Relaxed structures: P4/nmm Ba2OTe(001) on Fd-3m Si(100)

5 cells of Ba2OTe(001) on 8 of Si(100), with [2-10] along [001]; the film is strained by −3.6% and −3.6% in the plane and +1.6% along its normal. The learned potential PET-MAD placed the film on the substrate, for up to three pairs of terminations. DFT then relaxed up to 6 Å on each side of the interface, with the rest of the substrate held and the rest of the film rigid, and the same atoms of each slab alone.

The interface (40 Ba, 16 H, 20 O, 136 Si and 20 Te atoms), relaxed in r2SCAN+rVV10:
232
Lattice="7.6806 7.6806 0 -7.6806 7.6806 0 0 0 56" pbc="T T F"
H -1.917 5.5 6.642
H 1.923 5.5 6.642
H -5.758 9.34 6.642
H -1.918 9.34 6.642
H 1.923 9.34 6.642
H 5.763 9.34 6.642
H -1.917 13.18 6.642
H 1.923 13.18 6.642
H -1.926 3.691 7.792
H 1.915 3.691 7.792
H -5.766 7.531 7.792
H -1.926 7.531 7.792
H 1.915 7.531 7.792
H 5.755 7.531 7.792
H -1.926 11.371 7.792
H 1.915 11.371 7.792
Si -1.92 2.223 8.015
Si 1.92 2.223 8.015
Si -5.761 6.063 8.015
Si -1.92 6.063 8.015
Si 1.92 6.063 8.015
Si 5.76 6.063 8.015
Si -1.92 9.904 8.015
Si 1.92 9.904 8.015
Si -0.001 1.895 9.307
Si -3.842 5.736 9.307
Si -0.001 5.736 9.307
Si 3.839 5.736 9.307
Si -3.842 9.576 9.307
Si -0.001 9.576 9.307
Si 3.839 9.576 9.307
Si -0.001 13.416 9.307
Si 0 3.818 10.663
Si -3.84 7.658 10.663
Si 0 7.658 10.663
Si 3.84 7.658 10.663
Si -3.84 11.499 10.663
Si 0 11.499 10.663
Si 3.84 11.498 10.663
Si 0 15.339 10.663
Si -1.92 3.842 12.019
Si 1.92 3.842 12.019
Si -5.761 7.683 12.019
Si -1.921 7.683 12.019
Si 1.92 7.683 12.019
Si 5.76 7.683 12.019
Si -1.92 11.523 12.019
Si 1.92 11.523 12.019
Si -1.92 1.92 13.374
Si 1.92 1.92 13.374
Si -5.76 5.76 13.374
Si -1.92 5.76 13.374
Si 1.92 5.76 13.374
Si 5.76 5.76 13.374
Si -1.92 9.601 13.374
Si 1.92 9.601 13.374
Si 0 1.92 14.731
Si -3.84 5.76 14.731
Si 0 5.76 14.731
Si 3.84 5.76 14.731
Si -3.84 9.601 14.731
Si 0 9.601 14.731
Si 3.84 9.601 14.731
Si 0 13.441 14.731
Si 0 0 16.089
Si -3.84 3.84 16.089
Si 0 3.84 16.089
Si 3.84 3.84 16.089
Si -3.84 7.681 16.089
Si 0 7.681 16.089
Si 3.84 7.681 16.089
Si 0 11.521 16.089
Si -1.92 3.84 17.447
Si 1.92 3.84 17.447
Si -5.76 7.681 17.447
Si -1.92 7.681 17.447
Si 1.92 7.681 17.447
Si 5.76 7.681 17.447
Si -1.92 11.521 17.447
Si 1.92 11.521 17.447
Si -1.92 1.92 18.805
Si 1.92 1.92 18.805
Si -5.76 5.76 18.805
Si -1.92 5.76 18.805
Si 1.92 5.76 18.805
Si 5.76 5.76 18.805
Si -1.92 9.601 18.805
Si 1.92 9.601 18.805
Si 0 1.92 20.163
Si -3.84 5.76 20.163
Si 0 5.76 20.163
Si 3.84 5.76 20.163
Si -3.84 9.601 20.163
Si 0 9.601 20.163
Si 3.84 9.601 20.163
Si 0 13.441 20.163
Si 0 0 21.52
Si -3.84 3.84 21.52
Si 0 3.84 21.52
Si 3.84 3.84 21.52
Si -3.84 7.681 21.52
Si 0 7.681 21.52
Si 3.84 7.681 21.52
Si 0 11.521 21.52
Si -1.92 3.84 22.878
Si 1.92 3.84 22.878
Si -5.76 7.681 22.878
Si -1.92 7.681 22.878
Si 1.92 7.681 22.878
Si 5.76 7.681 22.878
Si -1.92 11.521 22.878
Si 1.92 11.521 22.878
Si -1.92 1.92 24.236
Si 1.92 1.92 24.236
Si -5.76 5.76 24.236
Si -1.92 5.76 24.236
Si 1.92 5.76 24.236
Si 5.76 5.76 24.236
Si -1.92 9.601 24.236
Si 1.92 9.601 24.236
Si 3.835 5.744 25.543
Si -3.851 5.808 25.542
Si -3.837 9.593 25.54
Si 3.842 9.616 25.535
Si 0.005 9.585 25.65
Si 0.006 1.916 25.664
Si 0 5.737 25.651
Si 0.006 13.456 25.662
Si -3.808 3.875 26.822
Si 3.841 7.688 26.834
Si -3.861 7.707 26.897
Si -3.837 11.504 26.858
Si -0.038 7.655 27.043
Si 0.002 11.517 27.033
Si 0 3.826 27.079
Si -7.646 7.689 27.098
Si -2.027 3.837 28.325
Si 2.03 3.836 28.323
Si 1.968 7.544 28.299
Si -2.033 7.634 28.329
Si 5.68 7.733 28.309
Si -1.974 11.401 28.326
Si 2.013 11.558 28.275
Si -5.656 7.712 28.451
Si 2.882 9.536 28.969
Si 4.937 5.734 29.21
Si -4.98 5.733 29.572
Si -2.493 5.714 29.646
Si 2.637 5.706 29.58
Si 5.111 9.613 29.635
Si -4.872 9.678 29.605
Si -2.46 9.531 29.663
Te 1.387 13.323 31.865
Te -5.152 10.189 32.222
Ba -0.529 0.973 32.278
Ba -1.882 11.71 32.26
Ba 1.013 5.698 32.412
Ba -3.223 7.277 32.396
Ba 2.831 10.15 32.42
Te 4.242 7.055 33.019
Te -1.902 4.072 33.081
Te -0.242 8.774 33.06
O -0.272 0.893 34.762
O -1.836 11.75 34.773
O 1.218 5.523 34.91
O -3.452 7.227 34.871
O 2.749 10.275 34.901
Ba 0.389 3.266 35.802
Ba 3.517 4.847 35.813
Ba -4.109 4.854 35.835
Ba -1.087 6.379 35.833
Ba 1.984 7.9 35.817
Ba 5.055 9.424 35.797
Ba -2.584 9.467 35.837
Ba -1.14 14.038 35.81
Ba -5.713 7.911 35.862
Ba 0.449 10.953 35.851
O -1.859 4.061 36.784
O 4.285 7.133 36.784
O -0.323 8.669 36.784
O -4.931 10.205 36.784
O 1.213 13.278 36.784
Te -0.32 0.99 38.855
Te 1.216 5.598 38.855
Te -3.392 7.134 38.855
Te 2.752 10.206 38.855
Te -1.856 11.742 38.855
Ba -1.858 4.061 39.24
Ba 4.287 7.133 39.24
Ba -0.321 8.669 39.24
Ba -4.93 10.205 39.24
Ba 1.215 13.278 39.24
Ba -0.324 0.989 42.56
Ba 1.212 5.598 42.56
Ba -3.396 7.134 42.56
Ba 2.748 10.206 42.56
Ba -1.86 11.742 42.56
Te -1.86 4.062 42.946
Te 4.284 7.134 42.946
Te -0.324 8.67 42.946
Te -4.933 10.206 42.946
Te 1.212 13.279 42.946
O -0.324 0.99 45.016
O 1.213 5.598 45.016
O -3.396 7.134 45.016
O 2.749 10.206 45.016
O -1.86 11.742 45.016
Ba 0.445 3.29 45.953
Ba -4.163 4.827 45.953
Ba 3.514 4.829 45.96
Ba -1.095 6.365 45.96
Ba -5.703 7.901 45.96
Ba 1.981 7.899 45.953
Ba -2.627 9.435 45.953
Ba 5.05 9.437 45.96
Ba 0.441 10.973 45.96
Ba -1.091 14.043 45.953
O -1.852 4.062 46.92
O 4.292 7.134 46.92
O -0.316 8.67 46.92
O -4.924 10.207 46.92
O 1.22 13.279 46.92
Te -0.312 0.99 48.95
Te 1.224 5.599 48.95
Te -3.384 7.135 48.95
Te 2.76 10.207 48.95
Te -1.848 11.743 48.95
Ba -1.848 4.061 49.319
Ba 4.297 7.134 49.319
Ba -0.311 8.67 49.319
Ba -4.92 10.206 49.319
Ba 1.225 13.278 49.319

The strained slab of P4/nmm Ba2OTe(001) alone (40 Ba, 20 O and 20 Te atoms), relaxed in r2SCAN+rVV10:
80
Lattice="7.6806 7.6806 0 -7.6806 7.6806 0 0 0 30.24" pbc="T T F"
Ba -0.319 0.99 6.704
Ba 1.22 5.596 6.698
Ba -3.391 7.132 6.701
Ba 2.754 10.206 6.698
Ba -1.854 11.742 6.702
Te -1.855 4.063 7.07
Te 4.29 7.135 7.07
Te -0.319 8.67 7.076
Te -4.926 10.205 7.073
Te 1.216 13.279 7.076
O -0.319 0.992 9.103
O 1.219 5.596 9.099
O -3.391 7.13 9.102
O 2.754 10.206 9.099
O -1.855 11.743 9.103
Ba 0.451 3.291 10.066
Ba -4.155 4.826 10.064
Ba 3.521 4.825 10.064
Ba -1.088 6.359 10.06
Ba -5.693 7.898 10.064
Ba 1.987 7.899 10.062
Ba -2.619 9.435 10.065
Ba 5.054 9.43 10.065
Ba 0.45 10.967 10.066
Ba -1.081 14.044 10.066
O -1.853 4.052 11.007
O 4.292 7.124 11.007
O -0.316 8.661 11.007
O -4.925 10.197 11.007
O 1.22 13.269 11.007
Te -0.313 0.981 13.078
Te 1.223 5.589 13.078
Te -3.386 7.125 13.078
Te 2.759 10.197 13.078
Te -1.849 11.734 13.078
Ba -1.851 4.052 13.462
Ba 4.294 7.124 13.462
Ba -0.315 8.66 13.462
Ba -4.923 10.197 13.462
Ba 1.221 13.269 13.462
Ba -0.317 0.981 16.783
Ba 1.219 5.589 16.783
Ba -3.39 7.125 16.783
Ba 2.755 10.197 16.783
Ba -1.854 11.733 16.783
Te -1.854 4.053 17.169
Te 4.291 7.125 17.169
Te -0.318 8.662 17.169
Te -4.926 10.198 17.169
Te 1.219 13.27 17.169
O -0.317 0.981 19.239
O 1.219 5.589 19.239
O -3.389 7.125 19.239
O 2.755 10.197 19.239
O -1.853 11.734 19.239
Ba 0.452 3.282 20.176
Ba -4.156 4.818 20.176
Ba 3.52 4.82 20.183
Ba -1.088 6.356 20.183
Ba -5.696 7.892 20.183
Ba 1.988 7.89 20.176
Ba -2.62 9.426 20.176
Ba 5.056 9.428 20.183
Ba 0.448 10.965 20.183
Ba -1.084 14.034 20.176
O -1.845 4.053 21.143
O 4.299 7.125 21.143
O -0.309 8.662 21.143
O -4.918 10.198 21.143
O 1.227 13.27 21.143
Te -0.305 0.982 23.172
Te 1.231 5.59 23.172
Te -3.378 7.126 23.172
Te 2.767 10.198 23.172
Te -1.842 11.734 23.172
Ba -1.841 4.053 23.542
Ba 4.304 7.125 23.542
Ba -0.305 8.661 23.542
Ba -4.913 10.197 23.542
Ba 1.231 13.269 23.542
